Relaxed crystal structures

Rb2KCuF6 (Fm-3m), relaxed in r2SCAN:
{"group": "Fm-3m", "cell": {"a": 8.754}, "sites": [["Rb", "8c", 0.25, 0.25, 0.25], ["K", "4a", 0, 0, 0], ["Cu", "4b", 0.5, 0.5, 0.5], ["F", "24e", 0.2841, 0, 0]]}

CuSnF7 (Imma), relaxed in r2SCAN:
{"group": "Imma", "cell": {"a": 7.152, "b": 10.929, "c": 6.667}, "sites": [["Cu", "4c", 0.25, 0.25, 0.25], ["Sn", "4a", 0, 0, 0], ["F", "4e", 0, 0.25, 0.3333], ["F", "8h", 0, 0.9565, 0.2741], ["F", "16j", 0.1983, 0.1298, 0.0541]]}

CuGeF7 (Imma), relaxed in r2SCAN:
{"group": "Imma", "cell": {"a": 7.04, "b": 10.363, "c": 6.28}, "sites": [["Cu", "4c", 0.25, 0.25, 0.25], ["Ge", "4a", 0, 0, 0], ["F", "4e", 0, 0.25, 0.3514], ["F", "8h", 0, 0.9643, 0.2662], ["F", "16j", 0.1882, 0.1245, 0.0411]]}

CuTiF7 (Imma), relaxed in r2SCAN:
{"group": "Imma", "cell": {"a": 7.088, "b": 10.61, "c": 6.47}, "sites": [["Cu", "4c", 0.25, 0.25, 0.25], ["Ti", "4a", 0, 0, 0], ["F", "4e", 0, 0.25, 0.3448], ["F", "8h", 0, 0.9601, 0.2677], ["F", "16j", 0.1906, 0.1267, 0.0502]]}

Cu(BF4)F2 (C2/m), relaxed in r2SCAN:
{"group": "C2/m", "cell": {"a": 7.338, "b": 6.987, "c": 7.522, "beta": 84.39}, "sites": [["Cu", "4e", 0.25, 0.25, 0], ["B", "4i", 0.777, 0, 0.3393], ["F", "4g", 0, 0.2006, 0], ["F", "4i", 0.7101, 0, 0.9226], ["F", "8j", 0.2058, 0.3329, 0.2437], ["F", "4i", 0.9596, 0, 0.319], ["F", "4i", 0.6915, 0, 0.5045]]}

CuF3 (R-3c), relaxed in HSE06:
{"group": "R-3c", "cell": {"a": 4.941, "c": 12.964}, "sites": [["Cu", "6b", 0, 0, 0], ["F", "18e", 0.6148, 0, 0.25]]}
